Relaxed structures: P42/nmc HfO2(100) on Fm-3m PbS(110)

4 cells of HfO2(100) on 3 of PbS(110), with [010] along [1-1-2]; the film is strained by +2.1% and −0.1% in the plane and −0.9% along its normal. The learned potential PET-MAD placed the film on the substrate, for up to three pairs of terminations. DFT then relaxed up to 6 Å on each side of the interface, with the rest of the substrate held and the rest of the film rigid, and the same atoms of each slab alone.

The interface (44 Hf, 88 O, 33 Pb and 33 S atoms), relaxed in r2SCAN+rVV10:
198
Lattice="4.2033 5.9444 0 -8.4066 5.9444 0 0 0 56" pbc="T T F"
Pb 0.002 0.223 7.364
S -0.003 2.885 7.439
Pb -4.202 6.167 7.364
Pb 0.002 6.167 7.364
S -4.206 8.829 7.439
S -0.003 8.829 7.439
S -6.305 5.978 9.214
S -2.101 5.978 9.214
S 2.102 5.978 9.214
Pb -2.104 3.016 9.282
Pb 2.099 3.016 9.282
Pb -2.104 8.96 9.282
Pb -0.002 0.081 11.585
S 0.002 2.87 11.613
Pb -4.205 6.025 11.585
Pb -0.002 6.025 11.585
S -4.201 8.815 11.613
S 0.002 8.815 11.613
Pb -2.102 2.972 13.608
Pb 2.102 2.972 13.608
S -6.305 5.944 13.608
S -2.102 5.944 13.608
S 2.102 5.944 13.608
Pb -2.102 8.917 13.608
Pb 0 0 15.709
S -4.203 2.972 15.709
S 0 2.972 15.709
Pb -4.203 5.944 15.709
Pb 0 5.944 15.709
S -4.203 8.917 15.709
Pb -2.102 2.972 17.811
Pb 2.102 2.972 17.811
S -6.305 5.944 17.811
S -2.102 5.944 17.811
S 2.102 5.944 17.811
Pb -2.102 8.917 17.811
Pb 0 0 19.913
S -4.203 2.972 19.913
S 0 2.972 19.913
Pb -4.203 5.944 19.913
Pb 0 5.944 19.913
S -4.203 8.917 19.913
Pb -2.102 2.972 22.014
Pb 2.102 2.972 22.014
S -6.305 5.944 22.014
S -2.102 5.944 22.014
S 2.102 5.944 22.014
Pb -2.102 8.917 22.014
S -0.035 3.008 23.981
Pb -4.168 11.834 24.029
Pb -4.202 5.946 24.148
Pb -0.06 5.924 24.053
S -4.107 8.947 24.082
S -0.166 8.972 24.144
Pb 2.028 2.87 26.201
Pb -2.132 3.017 26.238
S -1.974 5.954 26.189
S -6.331 5.888 26.273
Pb -2.029 8.912 26.329
S 2.065 5.925 26.381
S -0.045 2.935 28
Pb 4.131 5.858 28.09
Pb -0.02 5.564 28.204
S -4.024 3.324 28.301
S -4.721 9.09 28.441
Pb -4.214 6.108 28.738
O -5.472 6.319 30.649
O 3.098 5.694 30.692
O -0.579 4.379 30.795
O -3.059 5.34 30.816
O 0.793 7.075 30.796
O -1.333 8.339 30.814
Hf -3.665 3.209 30.869
Hf -5.403 9.572 30.932
O 1.288 2.424 31.028
O -3.361 10.149 30.987
Hf -7.49 6.334 31.165
Hf -1.205 6.271 31.188
O -2.323 2.821 32.387
Hf 1.941 6.471 32.376
O -4.589 8.458 32.419
Hf -2.371 9.191 32.446
Hf -0.028 3.407 32.45
O -4.623 4.068 32.516
Hf -4.415 6.184 32.507
O 1.913 4.365 32.59
O -0.294 1.242 32.662
O -2.466 7.069 32.696
O -6.562 5.678 32.811
O -0.177 5.8 32.83
O -0.935 3.871 34.349
O -3.105 5.29 34.345
O 1.53 7.008 34.314
O -3.044 9.552 34.325
O 1.214 2.465 34.374
Hf -3.188 3.19 34.363
O -5.06 6.91 34.38
Hf -5.269 9.225 34.385
Hf -1.294 6.211 34.48
Hf -7.475 6.395 34.487
O -0.799 8.218 34.469
O 3.445 5.282 34.553
O -0.286 1.212 36.148
O -2.375 2.694 36.147
Hf -0.051 3.274 36.147
O -4.49 4.184 36.148
O 1.815 4.184 36.148
O -6.578 5.666 36.147
O -0.273 5.666 36.147
Hf -4.254 6.246 36.147
Hf 2.051 6.246 36.147
O -2.388 7.157 36.148
O -4.476 8.638 36.147
Hf -2.153 9.218 36.147
O 1.214 2.376 37.913
Hf -3.224 3.285 37.912
O -0.899 3.869 37.912
O -2.989 5.348 37.913
O 3.316 5.348 37.913
Hf -7.428 6.257 37.912
Hf -1.123 6.257 37.912
O -5.102 6.842 37.912
O 1.203 6.842 37.912
O -0.887 8.32 37.913
Hf -5.326 9.229 37.912
O -3 9.814 37.912
O -0.286 1.212 39.678
O -2.375 2.694 39.677
Hf -0.051 3.274 39.677
O -4.49 4.184 39.678
O 1.815 4.184 39.678
O -6.578 5.666 39.677
O -0.273 5.666 39.677
Hf -4.254 6.246 39.677
Hf 2.051 6.246 39.677
O -2.388 7.157 39.678
O -4.476 8.638 39.677
Hf -2.153 9.218 39.677
O 1.214 2.376 41.444
Hf -3.224 3.285 41.442
O -0.899 3.869 41.443
O -2.989 5.348 41.444
O 3.316 5.348 41.444
Hf -7.428 6.257 41.442
Hf -1.123 6.257 41.442
O -5.102 6.842 41.443
O 1.203 6.842 41.443
O -0.887 8.32 41.444
Hf -5.326 9.229 41.442
O -3 9.814 41.443
O -0.286 1.212 43.209
O -2.375 2.694 43.207
Hf -0.051 3.274 43.207
O -4.49 4.184 43.209
O 1.815 4.184 43.209
O -6.578 5.666 43.207
O -0.273 5.666 43.207
Hf -4.254 6.246 43.207
Hf 2.051 6.246 43.207
O -2.388 7.157 43.209
O -4.476 8.638 43.207
Hf -2.153 9.218 43.207
O 1.24 2.357 44.856
Hf -3.273 3.314 44.87
O -2.963 5.329 44.856
O 3.342 5.329 44.856
Hf -7.477 6.286 44.87
Hf -1.172 6.286 44.87
O -0.861 8.301 44.856
Hf -5.375 9.258 44.87
O -0.868 3.87 45.023
O -5.072 6.843 45.023
O 1.233 6.843 45.023
O -2.97 9.815 45.023
O -0.489 1.359 46.795
O -2.547 2.821 46.768
O -4.692 4.332 46.795
O 1.612 4.331 46.795
O -6.75 5.793 46.768
O -0.446 5.793 46.768
O -2.591 7.304 46.795
O -4.649 8.765 46.768
Hf -0.395 3.522 47.045
Hf -4.598 6.495 47.045
Hf 1.707 6.495 47.045
Hf -2.497 9.467 47.045
Hf -3.589 3.553 48.304
Hf -7.793 6.526 48.304
Hf -1.488 6.526 48.304
Hf -5.691 9.498 48.304
O 0.753 2.71 48.621
O -1.476 4.291 48.571
O -3.45 5.682 48.621
O 2.855 5.682 48.621
O -5.679 7.263 48.571
O 0.626 7.263 48.571
O -1.348 8.654 48.621
O -3.577 10.235 48.571

The strained slab of P42/nmc HfO2(100) alone (44 Hf and 88 O atoms), relaxed in r2SCAN+rVV10:
132
Lattice="4.2033 5.9444 0 -8.4066 5.9444 0 0 0 32" pbc="T T F"
O 0.742 2.725 7.075
O -1.491 4.295 7.118
O -3.46 5.697 7.075
O 2.841 5.691 7.075
O -5.694 7.268 7.118
O 0.617 7.277 7.119
O -1.363 8.662 7.074
O -3.587 10.248 7.119
Hf -3.595 3.56 7.388
Hf -7.799 6.533 7.388
Hf -1.501 6.536 7.388
Hf -5.703 9.508 7.388
Hf -0.402 3.53 8.643
Hf -4.605 6.501 8.643
Hf 1.701 6.502 8.643
Hf -2.503 9.474 8.643
O -0.492 1.364 8.897
O -2.548 2.822 8.913
O -4.695 4.335 8.896
O 1.61 4.336 8.901
O -6.752 5.793 8.912
O -0.447 5.793 8.907
O -2.594 7.308 8.902
O -4.651 8.765 8.908
O -0.886 3.884 10.66
O -5.091 6.854 10.66
O 1.213 6.853 10.66
O -2.991 9.825 10.66
O 1.226 2.372 10.822
Hf -3.283 3.326 10.807
O -2.977 5.343 10.822
O 3.327 5.345 10.821
Hf -7.486 6.299 10.807
Hf -1.18 6.298 10.805
O -0.877 8.317 10.821
Hf -5.383 9.271 10.806
O -0.293 1.22 12.471
O -2.382 2.702 12.47
Hf -0.058 3.282 12.47
O -4.497 4.192 12.471
O 1.808 4.192 12.471
O -6.585 5.674 12.47
O -0.28 5.674 12.47
Hf -4.261 6.254 12.47
Hf 2.043 6.254 12.47
O -2.395 7.165 12.471
O -4.484 8.646 12.47
Hf -2.16 9.226 12.47
O 1.207 2.384 14.236
Hf -3.231 3.293 14.235
O -0.906 3.877 14.236
O -2.996 5.356 14.236
O 3.309 5.356 14.236
Hf -7.435 6.265 14.235
Hf -1.13 6.265 14.235
O -5.109 6.85 14.236
O 1.196 6.85 14.236
O -0.895 8.328 14.236
Hf -5.333 9.237 14.235
O -3.007 9.822 14.236
O -0.293 1.22 16.002
O -2.382 2.702 16
Hf -0.058 3.282 16
O -4.497 4.192 16.002
O 1.808 4.192 16.002
O -6.585 5.674 16
O -0.28 5.674 16
Hf -4.261 6.254 16
Hf 2.043 6.254 16
O -2.395 7.165 16.002
O -4.484 8.646 16
Hf -2.16 9.226 16
O 1.207 2.384 17.767
Hf -3.231 3.293 17.765
O -0.906 3.877 17.766
O -2.996 5.356 17.767
O 3.309 5.356 17.767
Hf -7.435 6.265 17.765
Hf -1.13 6.265 17.765
O -5.109 6.85 17.766
O 1.196 6.85 17.766
O -0.895 8.328 17.767
Hf -5.333 9.237 17.765
O -3.007 9.822 17.766
O -0.293 1.22 19.532
O -2.382 2.702 19.53
Hf -0.058 3.282 19.53
O -4.497 4.192 19.532
O 1.808 4.192 19.532
O -6.585 5.674 19.53
O -0.28 5.674 19.53
Hf -4.261 6.254 19.53
Hf 2.043 6.254 19.53
O -2.395 7.165 19.532
O -4.484 8.646 19.53
Hf -2.16 9.226 19.53
O 1.233 2.365 21.18
Hf -3.28 3.322 21.193
O -2.97 5.337 21.18
O 3.335 5.337 21.18
Hf -7.484 6.294 21.193
Hf -1.179 6.294 21.193
O -0.868 8.309 21.18
Hf -5.382 9.266 21.193
O -0.875 3.878 21.346
O -5.079 6.851 21.346
O 1.226 6.85 21.346
O -2.977 9.823 21.346
O -0.496 1.367 23.118
O -2.554 2.829 23.091
O -4.699 4.34 23.118
O 1.605 4.34 23.118
O -6.757 5.801 23.091
O -0.453 5.801 23.091
O -2.598 7.312 23.118
O -4.656 8.773 23.091
Hf -0.402 3.53 23.368
Hf -4.605 6.503 23.368
Hf 1.7 6.503 23.368
Hf -2.504 9.475 23.368
Hf -3.597 3.561 24.627
Hf -7.8 6.534 24.627
Hf -1.495 6.534 24.627
Hf -5.698 9.506 24.627
O 0.746 2.718 24.944
O -1.483 4.299 24.895
O -3.457 5.69 24.944
O 2.848 5.69 24.944
O -5.686 7.271 24.895
O 0.619 7.271 24.895
O -1.355 8.662 24.944
O -3.584 10.243 24.895
